Monoclinic Ca2AgAuO4 from first principles

This crystal was derived from Sr2AgAuO4 (C2/m; itself a constructed crystal) by replacing Sr by Ca.

Structure relaxed by PBEsol in our DFT code. Relaxed separately: the hybrid HSE06 (our DFT code), the machine-learned potential MACE-MPA-0 and r2SCAN (our DFT code).

Computing times, on virtual CPUs of a shared Intel Xeon server
Method | k-points | One run
PBEsol (our DFT code) | 5×5×8 | 1.7 min on 1 CPU
r2SCAN (our DFT code) | 5×5×8 | 75 s on 1 CPU
MS0 (VASP) | 5×5×8 | not given
CAM-B3LYP (our DFT code) | 3×3×5 | 3.7 min on 1 CPU
HSE06 (our DFT code) | 3×3×5 | 2.6 min on 1 CPU
MACE-MPA-0 | n/a | under 1 s on 1 CPU
One run is the wall time to compute the 8-atom cell from scratch, at fixed geometry with those k-points, plus any analysis of its bands, orbitals and charges, which differs between methods. Semilocal runs correct the energies, forces and stresses of CAM-B3LYP (our DFT code) and HSE06 (our DFT code) for a coarse k-mesh, and a single run's time leaves them out.

The HSE06 k-mesh is coarse, which can put its gap about 0.05 eV off.

Monoclinic, C2/m (No. 12), with a = 6.854 Å, b = 9.220 Å, c = 3.422 Å, β = 92.4°
O 4g (0, 0.278, 0), 4i (0.247, 0, 0.666)
Ca 4f (1/4, 1/4, 1/2)
Ag 2a (0, 0, 0)
Au 2b (0, 1/2, 0)

Ca has 6 O at 2.37 to 2.48 Å; Au has 4 O at 2.03 to 2.05 Å.

At 0 K, PBEsol finds no imaginary vibration at the zone centre.

Property | Method and value
Band gap (eV) | PBEsol gives 1.07, HSE06 gives 2.40, r2SCAN gives 1.30
Formation energy (eV/atom) | PBEsol gives −1.636, HSE06 gives −1.549, MACE-MPA-0 gives −1.696, r2SCAN gives −1.750
Volume per atom (Å³) | PBEsol gives 13.50, HSE06 gives 13.84, MACE-MPA-0 gives 14.31, r2SCAN gives 13.73
Mean static permittivity | r2SCAN gives 15.9
Bulk modulus (GPa) | PBEsol gives 104, HSE06 gives 101, MACE-MPA-0 gives 79, r2SCAN gives 106
Harmonic-mean hole mass (m_e) | PBEsol gives 0.77

In PBEsol the gap is indirect; the valence edge is mainly O p and Ag d; the conduction edge is mainly O p and Au d. CAM-B3LYP typically makes a semiconductor's gap 2.5 eV too wide. The hybrid CAM-B3LYP in our DFT code disagrees on the band gap, giving 5.20 eV.